Relaxed structures: Fm-3m NbC(100) on R-3m Sb(0001)

5 cells of NbC(100) on 3 of Sb(0001), with [001] along [1-210]; the film is strained by +0.5% and −3.2% in the plane and +0.5% along its normal. The learned potential PET-MAD placed the film on the substrate, for up to three pairs of terminations. DFT then relaxed up to 6 Å on each side of the interface, with the rest of the substrate held and the rest of the film rigid, and the same atoms of each slab alone.

The interface (30 C, 30 Nb and 24 Sb atoms), relaxed in r2SCAN+rVV10:
84
Lattice="4.3296 0 0 -2.1648 11.2488 0 0 0 40.32" pbc="T T F"
Sb 0.001 0.005 6.694
Sb 2.166 3.755 6.694
Sb 0.001 7.504 6.694
Sb 2.168 1.255 8.195
Sb 0.003 5.004 8.195
Sb 2.168 8.754 8.195
Sb 0.005 2.503 10.515
Sb 2.17 6.253 10.515
Sb 0.005 10.002 10.515
Sb 0 0 12.004
Sb 2.165 3.75 12.004
Sb 0 7.499 12.004
Sb 2.165 1.25 14.266
Sb 0 5 14.266
Sb 2.165 8.749 14.266
Sb -0.003 2.495 15.793
Sb 2.153 6.259 15.782
Sb -0.003 10.024 15.791
Sb 2.169 3.79 17.945
Sb -0.021 7.459 17.981
Sb -2.139 11.235 18.451
Sb 0.003 5.008 19.474
Sb 2.183 1.501 19.678
Sb 2.123 8.466 19.698
C 0.047 2.428 22.433
C 2.212 4.688 22.417
C 0.048 6.957 22.436
C 2.213 0.166 22.475
Nb 0.046 4.708 22.534
C 2.217 9.215 22.504
Nb 0.049 0.17 22.63
Nb 2.212 2.412 22.559
Nb 2.215 6.969 22.572
Nb 0.05 9.196 22.637
C 0.047 0.194 24.723
Nb 0.047 2.463 24.729
C 2.213 2.453 24.714
C 0.048 4.688 24.695
Nb 2.213 4.689 24.715
Nb 0.049 6.916 24.744
C 2.214 6.93 24.702
C 0.049 9.184 24.723
Nb 2.213 0.205 24.765
Nb 2.214 9.176 24.773
Nb 2.212 2.432 26.941
Nb 0.047 4.689 26.936
Nb 2.213 6.94 26.943
Nb 0.048 0.189 26.952
C 2.213 0.186 27.008
C 0.047 2.439 26.997
C 2.213 4.687 26.995
C 0.048 6.937 26.999
Nb 0.048 9.188 26.954
C 2.213 9.188 27.013
C 0.048 0.187 29.236
Nb 2.213 0.187 29.236
Nb 0.048 2.436 29.236
C 2.212 2.436 29.236
C 0.048 4.686 29.236
Nb 2.212 4.686 29.236
Nb 0.048 6.936 29.236
C 2.212 6.936 29.236
C 0.048 9.186 29.236
Nb 2.212 9.186 29.236
Nb 0.046 0.187 31.436
Nb 2.211 2.437 31.436
Nb 0.046 4.687 31.436
Nb 2.211 6.936 31.436
Nb 0.046 9.186 31.436
C 2.21 0.188 31.494
C 0.045 2.438 31.494
C 2.21 4.688 31.494
C 0.045 6.938 31.494
C 2.21 9.187 31.494
Nb 2.212 0.19 33.573
Nb 0.047 2.439 33.573
Nb 2.212 4.689 33.573
Nb 0.047 6.939 33.573
Nb 2.211 9.189 33.573
C 0.048 0.188 33.803
C 2.212 2.438 33.803
C 0.048 4.688 33.803
C 2.212 6.937 33.803
C 0.048 9.187 33.803

The strained slab of Fm-3m NbC(100) alone (30 C and 30 Nb atoms), relaxed in r2SCAN+rVV10:
60
Lattice="4.3296 0 0 -2.1648 11.2488 0 0 0 25.6" pbc="T T F"
C 0.014 2.107 7.133
C 2.179 4.357 7.133
C 0.014 6.607 7.133
C 2.179 8.856 7.133
C 0.014 11.106 7.133
Nb 2.179 2.108 7.315
Nb 0.014 4.357 7.315
Nb 2.179 6.607 7.315
Nb 0.014 8.857 7.315
Nb 2.179 11.107 7.315
C 2.179 2.107 9.403
C 0.014 4.357 9.403
C 2.179 6.607 9.403
C 0.014 8.857 9.403
C 2.179 11.106 9.403
Nb 0.014 2.107 9.461
Nb 2.179 4.357 9.461
Nb 0.014 6.607 9.461
Nb 2.179 8.857 9.461
Nb 0.014 11.106 9.461
Nb 2.179 2.107 11.646
Nb 0.014 4.357 11.646
Nb 2.179 6.607 11.646
Nb 0.014 8.857 11.646
Nb 2.179 11.106 11.646
C 0.014 2.107 11.704
C 2.179 4.357 11.704
C 0.014 6.607 11.704
C 2.179 8.856 11.704
C 0.014 11.106 11.704
Nb 0.014 2.107 13.935
C 2.179 2.107 13.935
C 0.014 4.357 13.935
Nb 2.179 4.357 13.935
Nb 0.014 6.607 13.935
C 2.179 6.607 13.935
C 0.014 8.857 13.935
Nb 2.179 8.857 13.935
Nb 0.014 11.106 13.935
C 2.179 11.106 13.935
Nb 2.177 2.108 16.136
Nb 0.012 4.357 16.136
Nb 2.177 6.607 16.136
Nb 0.012 8.857 16.136
Nb 2.177 11.107 16.136
C 0.012 2.109 16.194
C 2.177 4.359 16.194
C 0.012 6.608 16.194
C 2.177 8.858 16.194
C 0.012 11.108 16.194
Nb 0.013 2.11 18.272
Nb 2.178 4.36 18.272
Nb 0.013 6.61 18.272
Nb 2.178 8.859 18.272
Nb 0.013 11.109 18.272
C 2.179 2.109 18.502
C 0.014 4.358 18.502
C 2.179 6.608 18.502
C 0.014 8.858 18.502
C 2.179 11.108 18.502
